Relaxed crystal structures

TlVO2(TeO3) (Pna21), relaxed in r2SCAN:
{"group": "Pna2_1", "cell": {"a": 7.287, "b": 8.646, "c": 7.902}, "sites": [["Tl", "4a", 0.0272, 0.1055, 0], ["V", "4a", 0.2254, 0.7417, 0.1245], ["Te", "4a", 0.0226, 0.5361, 0.8121], ["O", "4a", 0.064, 0.1731, 0.6501], ["O", "4a", 0.1005, 0.5528, 0.0465], ["O", "4a", 0.1288, 0.6334, 0.3546], ["O", "4a", 0.2282, 0.8203, 0.9326], ["O", "4a", 0.2422, 0.4214, 0.76]]}

TlVO2(SeO3) (Pna21), relaxed in r2SCAN:
{"group": "Pna2_1", "cell": {"a": 7.124, "b": 8.637, "c": 7.97}, "sites": [["Tl", "4a", 0.0322, 0.11, 0], ["V", "4a", 0.2141, 0.7399, 0.1075], ["Se", "4a", 0.0471, 0.5188, 0.8163], ["O", "4a", 0.0665, 0.1776, 0.6417], ["O", "4a", 0.1087, 0.5451, 0.0246], ["O", "4a", 0.1099, 0.6254, 0.34], ["O", "4a", 0.2215, 0.8233, 0.9253], ["O", "4a", 0.2504, 0.4197, 0.7574]]}

KVO2(TeO3) (Pna21), relaxed in r2SCAN:
{"group": "Pna2_1", "cell": {"a": 7.343, "b": 8.503, "c": 7.843}, "sites": [["K", "4a", 0.0279, 0.0942, 0], ["V", "4a", 0.2257, 0.742, 0.135], ["Te", "4a", 0.0206, 0.5354, 0.8232], ["O", "4a", 0.0671, 0.1711, 0.6586], ["O", "4a", 0.1009, 0.549, 0.0601], ["O", "4a", 0.1243, 0.6393, 0.3685], ["O", "4a", 0.2255, 0.818, 0.9394], ["O", "4a", 0.2431, 0.4283, 0.7645]]}

KVO2(TeO3) (P21/c), no spin, relaxed in r2SCAN:
{"group": "P2_1/c", "cell": {"a": 6.591, "b": 13.873, "c": 6.642, "beta": 119.32}, "sites": [["K", "4e", 0.4323, 0.1426, 0.829], ["V", "4e", 0.7817, 0.1162, 0.504], ["Te", "4e", 0.0588, 0.0887, 0.17], ["O", "4e", 0.7978, 0.01, -0.0339], ["O", "4e", 0.8235, 0.1345, 0.2646], ["O", "4e", 0.2047, 0.014, 0.4481], ["O", "4e", 0.5273, 0.1626, 0.4466], ["O", "4e", -0.0086, 0.165, 0.7397]]}

KVO2(TeO3) (P21/c), relaxed in r2SCAN:
{"group": "P2_1/c", "cell": {"a": 6.2, "b": 11.837, "c": 8.1, "beta": 101.36}, "sites": [["K", "4e", 0.4827, 0.1257, 0.816], ["V", "4e", 0.9009, 0.1468, 0.5376], ["Te", "4e", 0.0067, 0.0762, 0.17], ["O", "4e", 0.8017, -0.0133, 0.0276], ["O", "4e", 0.8074, 0.0849, 0.3357], ["O", "4e", 0.1519, -0.0544, 0.3], ["O", "4e", 0.7743, 0.2708, 0.5567], ["O", "4e", 0.1607, 0.1751, 0.5549]]}

CsVTeO5 (P21/c), relaxed in r2SCAN:
{"group": "P2_1/c", "cell": {"a": 6.493, "b": 12.29, "c": 8.268, "beta": 92.92}, "sites": [["Cs", "4e", 0.4973, 0.1694, 0.8448], ["V", "4e", 0.9495, 0.1507, 0.5545], ["Te", "4e", 0.0073, 0.0741, 0.1734], ["O", "4e", 0.8039, 0.0018, 0.0537], ["O", "4e", 0.8446, 0.1002, 0.3654], ["O", "4e", 0.1091, -0.0614, 0.2865], ["O", "4e", 0.8363, 0.2716, 0.5944], ["O", "4e", 0.195, 0.1723, 0.542]]}

NaVTeO5 (P21/c), relaxed in r2SCAN:
{"group": "P2_1/c", "cell": {"a": 5.681, "b": 11.601, "c": 8, "beta": 107.58}, "sites": [["Na", "4e", 0.4767, 0.095, 0.8242], ["V", "4e", 0.8775, 0.1477, 0.5336], ["Te", "4e", 0.0234, 0.0786, 0.1724], ["O", "4e", 0.7916, -0.0217, 0.0228], ["O", "4e", 0.798, 0.0814, 0.324], ["O", "4e", 0.2044, -0.0555, 0.3135], ["O", "4e", 0.7507, 0.2812, 0.5265], ["O", "4e", 0.1725, 0.1708, 0.5952]]}

KVO2(TeO3) (P21/c), no spin, relaxed in r2SCAN:
{"group": "P2_1/n", "cell": {"a": 5.958, "b": 12.39, "c": 8.003, "beta": 106.64}, "sites": [["K", "4e", 0.4424, 0.13, 0.8043], ["V", "4e", 0.823, 0.1396, 0.5055], ["Te", "4e", 0.0298, 0.0643, 0.1776], ["O", "4e", 0.7938, -0.0098, 0.0057], ["O", "4e", 0.7925, 0.0608, 0.3119], ["O", "4e", 0.1951, -0.052, 0.313], ["O", "4e", 0.6123, 0.2277, 0.4756], ["O", "4e", 0.0744, 0.2023, 0.5379]]}

KVO2(SeO3) (P21/c), relaxed in r2SCAN:
{"group": "P2_1/c", "cell": {"a": 5.709, "b": 12.475, "c": 8.203, "beta": 92.23}, "sites": [["K", "4e", 0.4977, 0.1677, 0.8703], ["V", "4e", 0.9403, 0.1481, 0.57], ["Se", "4e", 0.9741, 0.0626, 0.1927], ["O", "4e", 0.7593, 0.009, 0.0848], ["O", "4e", 0.8341, 0.0927, 0.3758], ["O", "4e", 0.124, -0.0535, 0.2692], ["O", "4e", 0.784, 0.2544, 0.6109], ["O", "4e", 0.2149, 0.1817, 0.5673]]}

KVO2(TeO3) (P-1), relaxed in r2SCAN:
{"group": "P-1", "cell": {"a": 6.121, "b": 8.119, "c": 11.936, "alpha": 89.07, "beta": 82.93, "gamma": 80.46}, "sites": [["K", "2i", 0.003, 0.2009, 0.3721], ["K", "2i", 0.0362, 0.3611, 0.8497], ["V", "2i", 0.4108, 0.9498, 0.1526], ["V", "2i", 0.4178, 0.4615, 0.3552], ["Te", "2i", 0.4829, 0.6737, 0.9275], ["Te", "2i", 0.4887, 0.1677, 0.5764], ["O", "2i", 0.2883, 0.4376, 0.2412], ["O", "2i", 0.291, 0.9338, 0.2871], ["O", "2i", 0.2973, 0.9693, 0.5205], ["O", "2i", 0.3011, 0.4609, 0.999], ["O", "2i", 0.3152, 0.6573, 0.4232], ["O", "2i", 0.3172, 0.5453, 0.6886], ["O", "2i", 0.3225, 0.153, 0.1004], ["O", "2i", 0.3233, 0.0745, 0.8412], ["O", "2i", 0.3377, 0.7924, 0.0672], ["O", "2i", 0.3619, 0.2968, 0.4488]]}

LaMgVO5 (P21/c), relaxed in r2SCAN:
{"group": "P2_1/n", "cell": {"a": 7.588, "b": 11.695, "c": 5.343, "beta": 106.97}, "sites": [["La", "4e", 0.1828, 0.1059, 0.0949], ["Mg", "4e", 0.8291, 0.0764, 0.3892], ["V", "4e", 0.0295, 0.3515, 0.2325], ["O", "4e", 0.1485, 0.3182, 1.0124], ["O", "4e", 0.8341, 0.4268, 0.0811], ["O", "4e", 0.1636, 0.4266, 0.4911], ["O", "4e", 0.9758, 0.2203, 0.3262], ["O", "4e", 1.0106, 0.975, 0.2556]]}

BiMgVO5 (P21/c), relaxed in r2SCAN:
{"group": "P2_1/n", "cell": {"a": 7.562, "b": 11.605, "c": 5.31, "beta": 107.25}, "sites": [["Bi", "4e", 0.1796, 0.0947, 0.1139], ["Mg", "4e", 0.8235, 0.079, 0.3745], ["V", "4e", 0.0268, 0.3508, 0.2164], ["O", "4e", 0.1311, 0.3271, 0.9818], ["O", "4e", 0.8259, 0.427, 0.0827], ["O", "4e", 0.1739, 0.4301, 0.4696], ["O", "4e", 0.9844, 0.2146, 0.3105], ["O", "4e", 0.0163, 0.9739, 0.2536]]}
